Relaxed surfaces of GeSnCu2Mg2 (P-4m2)

Miller indices refer to the conventional cell with roughly a = 4.2 Å, c = 6.0 Å. A slab's termination, or an adsorbate's site, needn't be the most stable one. Unless it was free, the lattice is the bulk crystal's, which may come from another functional.

A (101) slab (10 Cu, 5 Ge, 10 Mg and 5 Sn atoms), relaxed in r2SCAN+rVV10 with the first 14 atoms held:
30
Lattice="4.2499 0 0 0 7.3626 0 0 0 29.9367" pbc="T T F"
Cu 0 0.07 11.546
Cu 2.125 3.616 11.45
Mg 2.125 1.23 12.366
Mg 0 4.911 12.366
Ge 0 0.003 14.101
Sn 2.125 3.684 14.101
Cu 2.125 1.163 14.92
Cu 0 4.979 15.016
Mg 0 2.458 15.836
Mg 2.125 6.139 15.836
Sn 2.125 1.231 17.571
Ge 0 4.913 17.571
Cu 2.125 6.072 18.391
Cu 0 2.526 18.487
Sn 2.125 1.195 7.069
Ge 0 4.945 7.505
Cu 0 2.532 7.889
Cu 2.125 6.064 7.88
Mg 0 0.087 8.878
Mg 2.125 3.605 8.892
Ge 0 2.46 10.608
Sn 2.125 6.133 10.55
Mg 2.125 3.706 19.209
Mg 0 7.336 19.218
Sn 2.125 6.142 21.135
Ge 0 2.446 21.176
Cu 0 0.072 21.817
Cu 2.125 3.619 21.755
Mg 2.125 1.279 22.61
Mg 0 4.841 22.586

A (100) slab (8 Cu, 4 Ge, 8 Mg and 4 Sn atoms), relaxed in r2SCAN+rVV10 with the first 12 atoms held:
24
Lattice="4.2499 0 0 0 6.0122 0 0 0 29.1945" pbc="T T F"
Ge 0 0 11.41
Cu 2.125 1.42 11.41
Mg 0 3.006 11.41
Mg 2.125 0 13.535
Sn 2.125 3.006 13.535
Cu 0 4.592 13.535
Ge 0 0 15.66
Cu 2.125 1.42 15.66
Mg 0 3.006 15.66
Mg 2.125 0 17.785
Sn 2.125 3.006 17.785
Cu 0 4.592 17.785
Mg 0 2.957 7.108
Cu 2.125 1.205 7.18
Ge 0 0.093 7.314
Sn 2.125 2.942 9.204
Cu 0 4.544 9.235
Mg 2.125 5.946 9.381
Cu 2.125 1.422 19.925
Mg 0 2.93 19.86
Ge 0 6 19.921
Cu 0 4.453 21.874
Mg 2.125 6.003 22.001
Sn 2.125 2.989 22.142

A (001) slab (12 Cu, 6 Ge, 12 Mg and 6 Sn atoms), relaxed in r2SCAN+rVV10 with the first 22 atoms held:
36
Lattice="6.0102 0 0 0 6.0102 0 0 0 32.3565" pbc="T T F"
Mg 0 0 11.586
Sn 3.005 0 11.586
Sn 0 3.005 11.586
Mg 3.005 3.005 11.586
Cu 4.508 1.503 13.172
Cu 1.503 4.508 13.172
Ge 0 0 14.592
Mg 3.005 0 14.592
Mg 0 3.005 14.592
Ge 3.005 3.005 14.592
Cu 1.503 1.503 16.012
Cu 4.508 4.508 16.012
Mg 0 0 17.598
Sn 3.005 0 17.598
Sn 0 3.005 17.598
Mg 3.005 3.005 17.598
Cu 4.508 1.503 19.184
Cu 1.503 4.508 19.184
Ge 0 0 20.604
Mg 3.005 0 20.604
Mg 0 3.005 20.604
Ge 3.005 3.005 20.604
Cu 4.508 1.503 7.76
Mg 0.302 3.307 8.484
Mg 2.703 5.708 8.484
Ge 5.985 0.026 8.721
Ge 3.031 2.98 8.721
Cu 1.503 1.503 9.984
Cu 4.508 4.508 9.984
Cu 1.503 1.503 22.013
Cu 4.508 4.508 22.013
Mg 5.956 0.054 23.484
Mg 3.059 2.951 23.484
Sn 3.032 0.027 23.681
Sn 5.983 2.978 23.681
Cu 1.503 4.508 24.942

A (113) slab (14 Cu, 7 Ge, 14 Mg and 7 Sn atoms), relaxed in r2SCAN+rVV10 with the first 15 atoms held:
42
Lattice="6.0102 0 0 3.0051 10.8362 0 0 0 25.5054" pbc="T T F"
Ge 3.005 9.172 10.842
Mg 6.01 9.172 10.842
Cu 4.508 0.373 11.19
Mg 3.005 2.503 11.676
Sn 6.01 2.503 11.676
Cu 4.508 4.633 12.162
Mg 3.005 6.671 12.51
Ge 6.01 6.671 12.51
Cu 4.508 8.709 12.858
Sn 3.005 0.003 13.343
Mg 6.01 0.003 13.343
Cu 1.503 2.133 13.829
Ge 3.005 4.171 14.177
Mg 6.01 4.171 14.177
Cu 7.513 6.209 14.525
Mg 1.719 5.114 7.355
Ge 5.857 3.329 7.669
Cu 4.535 5.338 7.889
Sn 6.013 7.549 8.182
Cu 3.674 2.945 8.376
Mg 3.04 7.676 8.373
Cu 4.589 9.713 8.879
Mg 5.807 0.878 9.011
Ge 2.875 0.848 9.308
Cu 1.476 2.898 9.444
Sn 3.014 5.035 10.022
Mg 6.001 5.069 10.09
Cu 7.507 7.172 10.474
Mg 6.057 8.305 14.911
Sn 3.035 8.312 15.063
Cu 7.52 10.441 15.469
Mg 3.097 1.743 15.745
Ge 6.043 1.637 15.861
Cu 4.562 3.73 16.259
Mg 2.969 5.717 16.721
Sn 6.027 5.893 16.763
Cu 4.683 8.05 17.084
Ge 5.933 10.08 17.328
Mg 2.951 10.075 17.525
Cu 1.636 1.198 17.73
Mg 6.286 3.354 18.211
Sn 3.292 2.991 18.483

A (110) slab (10 Cu, 5 Ge, 10 Mg and 5 Sn atoms), relaxed in r2SCAN+rVV10:
30
Lattice="6.0122 0 0 0 6.0102 0 0 0 29.3456" pbc="T T F"
Cu 4.696 1.675 7.515
Sn 3.083 0.062 8.543
Mg 2.791 3.167 8.619
Mg 0.183 5.78 8.657
Ge 6.011 2.998 8.848
Cu 1.433 1.47 10.149
Cu 4.569 4.51 10.157
Mg 3.006 5.998 11.621
Sn 3.011 2.986 11.653
Mg 6.011 2.986 11.68
Ge 0.002 6.004 11.666
Cu 4.586 1.479 13.161
Cu 1.426 4.497 13.163
Ge 0 2.995 14.673
Mg 3.006 2.986 14.673
Mg 0 5.996 14.673
Sn 3.006 5.989 14.673
Cu 1.426 1.479 16.184
Cu 4.586 4.497 16.183
Mg 0.001 2.986 17.666
Sn 3.001 2.986 17.692
Mg 3.006 5.998 17.724
Ge 6.01 6.004 17.68
Cu 4.579 1.47 19.197
Cu 1.444 4.51 19.188
Ge 0.001 2.998 20.498
Mg 3.221 3.167 20.726
Mg 5.829 5.78 20.689
Sn 2.929 0.062 20.803
Cu 1.316 1.675 21.831

A (112) slab (10 Cu, 5 Ge, 10 Mg and 5 Sn atoms), relaxed in r2SCAN+rVV10:
30
Lattice="6.0102 0 0 0 8.5011 0 0 0 22.9383" pbc="T T F"
Sn 3.019 2.146 7.073
Mg 0.028 2.193 7.225
Cu 1.7 8.422 7.246
Mg 5.968 6.303 7.257
Cu 1.612 4.309 7.38
Ge 2.861 6.35 7.429
Ge 5.993 4.244 9.337
Cu 4.46 6.324 9.294
Sn 0.007 8.498 9.284
Mg 3.027 0.074 9.43
Cu 4.515 2.174 9.353
Mg 3.028 4.185 9.434
Cu 1.444 4.192 11.421
Cu 1.444 0.062 11.517
Ge 2.962 2.127 11.469
Mg 5.955 2.127 11.469
Sn 2.949 6.378 11.469
Mg 5.971 6.378 11.469
Mg 3.028 0.07 13.504
Mg 3.027 4.181 13.508
Ge 5.993 0.01 13.601
Cu 4.515 2.08 13.585
Cu 4.46 6.432 13.644
Sn 0.007 4.258 13.655
Ge 2.861 6.406 15.509
Cu 1.612 8.447 15.559
Mg 0.028 2.062 15.714
Cu 1.7 4.334 15.692
Mg 5.968 6.453 15.681
Sn 3.019 2.109 15.865

A (201) slab (12 Cu, 6 Ge, 12 Mg and 6 Sn atoms), relaxed in r2SCAN+rVV10 with the first 14 atoms held:
36
Lattice="4.2499 0 0 0 12.7533 0 0 0 26.3409" pbc="T T F"
Mg 2.125 4.96 11.167
Ge 0 11.337 11.167
Cu 2.125 12.676 11.64
Mg 0 1.418 12.169
Sn 2.125 7.795 12.169
Cu 0 9.29 12.697
Ge 0 4.252 13.17
Mg 2.125 10.629 13.17
Cu 2.125 5.591 13.644
Sn 2.125 0.71 14.172
Mg 0 7.087 14.172
Cu 0 2.205 14.701
Mg 2.125 3.544 15.174
Ge 0 9.921 15.174
Ge 0 0.212 7.474
Cu 2.125 1.259 7.664
Mg 0 2.943 8.184
Sn 2.125 9.205 8.16
Cu 0 10.702 8.552
Mg 2.125 11.98 9.214
Ge 0 5.772 9.44
Cu 2.125 6.977 9.531
Sn 2.125 2.128 10.123
Mg 0 8.545 10.144
Cu 0 3.629 10.721
Cu 2.125 11.269 15.642
Mg 0 12.675 16.124
Sn 2.125 6.419 16.292
Cu 0 7.87 16.564
Mg 2.125 9.252 17.157
Ge 0 2.811 17.371
Cu 2.125 4.1 17.632
Mg 0 5.527 17.978
Sn 2.125 11.819 18.362
Cu 0 0.54 18.558
Mg 2.125 1.907 18.889
